Relaxed structures: R-3m Bi2Se3(0001) on I4/mmm Ba2ZnN2(001)

6 cells of Bi2Se3(0001) on 5 of Ba2ZnN2(001), with [1-210] along [010]; the film is strained by +0.0% and −3.8% in the plane and +2.1% along its normal. The learned potential PET-MAD placed the film on the substrate, for up to three pairs of terminations. DFT then relaxed up to 6 Å on each side of the interface, with the rest of the substrate held and the rest of the film rigid, and the same atoms of each slab alone.

The interface (40 Ba, 36 Bi, 40 N, 54 Se and 20 Zn atoms), relaxed in r2SCAN+rVV10:
190
Lattice="4.1458 0 0 0 20.7289 0 0 0 67.2" pbc="T T F"
Ba 0.011 -0.002 6.771
Ba 0.011 4.144 6.771
Ba 0.011 8.29 6.771
Ba 0.011 12.436 6.771
Ba 0.011 16.581 6.771
N 2.083 2.071 7.158
N 2.083 6.216 7.158
N 2.083 10.362 7.158
N 2.083 14.508 7.158
N 2.083 18.654 7.158
Zn 2.076 2.073 8.964
Zn 2.076 6.219 8.964
Zn 2.076 10.364 8.964
Zn 2.076 14.51 8.964
Zn 2.076 18.656 8.964
N 2.069 2.079 10.781
N 2.069 6.224 10.781
N 2.069 10.37 10.781
N 2.069 14.516 10.781
N 2.069 18.662 10.781
Ba 4.143 -0.001 10.922
Ba 4.143 4.145 10.922
Ba 4.143 8.291 10.922
Ba 4.143 12.436 10.922
Ba 4.143 16.582 10.922
Ba 2.073 2.073 13.356
Ba 2.073 6.219 13.356
Ba 2.073 10.364 13.356
Ba 2.073 14.51 13.356
Ba 2.073 18.656 13.356
N 0 0 13.537
N 0 4.146 13.537
N 0 8.291 13.537
N 0 12.437 13.537
N 0 16.583 13.537
Zn 0 0 15.362
Zn 0 4.146 15.362
Zn 0 8.291 15.362
Zn 0 12.437 15.362
Zn 0 16.583 15.362
N 0 0 17.186
N 0 4.146 17.186
N 0 8.291 17.186
N 0 12.437 17.186
N 0 16.583 17.186
Ba 2.073 2.073 17.368
Ba 2.073 6.219 17.368
Ba 2.073 10.364 17.368
Ba 2.073 14.51 17.368
Ba 2.073 18.656 17.368
Ba 0 0 19.813
Ba 0 4.146 19.813
Ba 0 8.292 19.813
Ba 0 12.437 19.813
Ba 0 16.583 19.813
N 2.073 2.073 19.995
N 2.073 6.219 19.995
N 2.073 10.364 19.995
N 2.073 14.51 19.995
N 2.073 18.656 19.995
Zn 2.073 2.073 21.819
Zn 2.073 6.219 21.819
Zn 2.073 10.364 21.819
Zn 2.073 14.51 21.819
Zn 2.073 18.656 21.819
N 2.073 2.073 23.643
N 2.073 6.219 23.643
N 2.073 10.364 23.643
N 2.073 14.51 23.643
N 2.073 18.656 23.643
Ba 0 0 23.825
Ba 0 4.146 23.825
Ba 0 8.291 23.825
Ba 0 12.437 23.825
Ba 0 16.583 23.825
Ba 2.025 2.045 26.347
Ba 2.066 6.19 26.345
Ba 2.077 10.334 26.337
Ba 2.122 18.636 26.315
N 4.066 0.097 26.37
N 0.031 4.237 26.379
N 4.1 8.384 26.373
N 0.068 12.534 26.368
Ba 2.095 14.489 26.358
N 4.118 16.691 26.402
Zn 3.872 4.027 28.165
Zn 0.24 8.193 28.163
Zn 3.933 12.317 28.152
Zn 0.32 16.508 28.189
Zn 0.048 20.598 28.172
N 3.252 3.624 29.802
N 0.835 7.805 29.811
N 3.357 11.937 29.807
N 0.98 16.087 29.809
N 0.333 20.208 29.89
Ba 2.261 18.638 30.515
Ba 1.145 2.152 30.615
Ba 2.904 6.356 30.603
Ba 1.277 10.5 30.615
Ba 3.021 14.585 30.612
Se 1.057 13.108 33.332
Se 3.137 2.714 33.448
Se 1.005 6.145 33.45
Se 3.162 9.6 33.388
Se 3.134 16.607 33.421
Se 1.042 20.032 33.434
Bi 1.075 10.776 35.039
Bi 3.116 14.213 35.034
Bi 3.095 0.393 35.081
Bi 1.052 3.848 35.104
Bi 3.103 7.317 35.087
Bi 1.068 17.681 35.08
Se 1.035 8.434 36.943
Se 3.138 11.869 36.927
Se 1.059 15.303 36.942
Se 1.057 1.494 36.995
Se 3.129 4.962 36.971
Se 3.127 18.765 36.993
Bi 3.127 2.601 39.006
Bi 1.054 6.056 39.006
Bi 3.127 9.511 39.006
Bi 1.054 12.966 39.006
Bi 3.127 16.42 39.006
Bi 1.054 19.875 39.006
Se 3.126 0.271 40.604
Se 1.053 3.726 40.604
Se 3.126 7.181 40.604
Se 1.053 10.636 40.604
Se 3.126 14.091 40.604
Se 1.053 17.545 40.604
Se 1.058 1.499 43.402
Se 3.131 4.954 43.402
Se 1.058 8.409 43.402
Se 3.131 11.864 43.402
Se 1.058 15.318 43.402
Se 3.131 18.773 43.402
Bi 3.133 2.624 45.001
Bi 1.06 6.078 45.001
Bi 3.133 9.533 45.001
Bi 1.06 12.988 45.001
Bi 3.133 16.443 45.001
Bi 1.06 19.898 45.001
Se 3.13 0.308 46.972
Se 1.057 3.763 46.972
Se 3.13 7.218 46.972
Se 1.057 10.673 46.972
Se 3.13 14.128 46.972
Se 1.057 17.582 46.972
Bi 1.054 1.449 48.947
Bi 3.127 4.904 48.947
Bi 1.054 8.359 48.947
Bi 3.127 11.814 48.947
Bi 1.054 15.269 48.947
Bi 3.127 18.724 48.947
Se 3.126 2.575 50.546
Se 1.053 6.029 50.546
Se 3.126 9.484 50.546
Se 1.053 12.939 50.546
Se 3.126 16.394 50.546
Se 1.053 19.849 50.546
Se 3.131 0.348 53.344
Se 1.058 3.802 53.344
Se 3.131 7.257 53.344
Se 1.058 10.712 53.344
Se 3.131 14.167 53.344
Se 1.058 17.622 53.344
Bi 1.06 1.472 54.942
Bi 3.133 4.927 54.942
Bi 1.06 8.382 54.942
Bi 3.133 11.836 54.942
Bi 1.06 15.291 54.942
Bi 3.133 18.746 54.942
Se 3.134 2.586 56.892
Se 1.061 6.04 56.892
Se 3.134 9.495 56.892
Se 1.061 12.95 56.892
Se 3.134 16.405 56.892
Se 1.061 19.86 56.892
Bi 3.13 0.243 58.86
Bi 1.057 3.698 58.86
Bi 3.13 7.153 58.86
Bi 1.057 10.608 58.86
Bi 3.13 14.062 58.86
Bi 1.057 17.517 58.86
Se 1.058 1.369 60.443
Se 3.131 4.824 60.443
Se 1.058 8.278 60.443
Se 3.131 11.733 60.443
Se 1.058 15.188 60.443
Se 3.131 18.643 60.443

The strained slab of R-3m Bi2Se3(0001) alone (36 Bi and 54 Se atoms), relaxed in r2SCAN+rVV10:
90
Lattice="4.1458 0 0 0 20.7289 0 0 0 40.32" pbc="T T F"
Se 3.13 2.714 6.692
Se 1.057 6.169 6.692
Se 3.13 9.623 6.692
Se 1.057 13.078 6.692
Se 3.13 16.533 6.692
Se 1.057 19.988 6.692
Bi 3.129 0.385 8.274
Bi 1.056 3.84 8.274
Bi 3.129 7.294 8.274
Bi 1.056 10.749 8.274
Bi 3.129 14.204 8.274
Bi 1.056 17.659 8.274
Se 1.055 1.492 10.238
Se 3.128 4.946 10.238
Se 1.055 8.401 10.238
Se 3.128 11.856 10.238
Se 1.055 15.311 10.238
Se 3.128 18.765 10.238
Bi 3.124 2.602 12.191
Bi 1.052 6.057 12.191
Bi 3.124 9.512 12.191
Bi 1.052 12.967 12.191
Bi 3.124 16.422 12.191
Bi 1.052 19.876 12.191
Se 3.123 0.273 13.789
Se 1.05 3.727 13.789
Se 3.123 7.182 13.789
Se 1.05 10.637 13.789
Se 3.123 14.092 13.789
Se 1.05 17.547 13.789
Se 1.056 1.501 16.587
Se 3.129 4.955 16.587
Se 1.056 8.41 16.587
Se 3.129 11.865 16.587
Se 1.056 15.32 16.587
Se 3.129 18.775 16.587
Bi 3.13 2.625 18.185
Bi 1.058 6.08 18.185
Bi 3.13 9.534 18.185
Bi 1.058 12.989 18.185
Bi 3.13 16.444 18.185
Bi 1.058 19.899 18.185
Se 3.128 0.31 20.157
Se 1.055 3.764 20.157
Se 3.128 7.219 20.157
Se 1.055 10.674 20.157
Se 3.128 14.129 20.157
Se 1.055 17.584 20.157
Bi 1.052 1.451 22.132
Bi 3.124 4.906 22.132
Bi 1.052 8.36 22.132
Bi 3.124 11.815 22.132
Bi 1.052 15.27 22.132
Bi 3.124 18.725 22.132
Se 3.123 2.576 23.731
Se 1.05 6.031 23.731
Se 3.123 9.486 23.731
Se 1.05 12.94 23.731
Se 3.123 16.395 23.731
Se 1.05 19.85 23.731
Se 3.129 0.349 26.529
Se 1.056 3.804 26.529
Se 3.129 7.259 26.529
Se 1.056 10.713 26.529
Se 3.129 14.168 26.529
Se 1.056 17.623 26.529
Bi 1.058 1.473 28.127
Bi 3.13 4.928 28.127
Bi 1.058 8.383 28.127
Bi 3.13 11.838 28.127
Bi 1.058 15.293 28.127
Bi 3.13 18.747 28.127
Se 3.132 2.587 30.077
Se 1.059 6.042 30.077
Se 3.132 9.496 30.077
Se 1.059 12.951 30.077
Se 3.132 16.406 30.077
Se 1.059 19.861 30.077
Bi 3.127 0.244 32.045
Bi 1.055 3.699 32.045
Bi 3.127 7.154 32.045
Bi 1.055 10.609 32.045
Bi 3.127 14.064 32.045
Bi 1.055 17.518 32.045
Se 1.055 1.37 33.627
Se 3.128 4.825 33.627
Se 1.055 8.28 33.627
Se 3.128 11.735 33.627
Se 1.055 15.189 33.627
Se 3.128 18.644 33.627
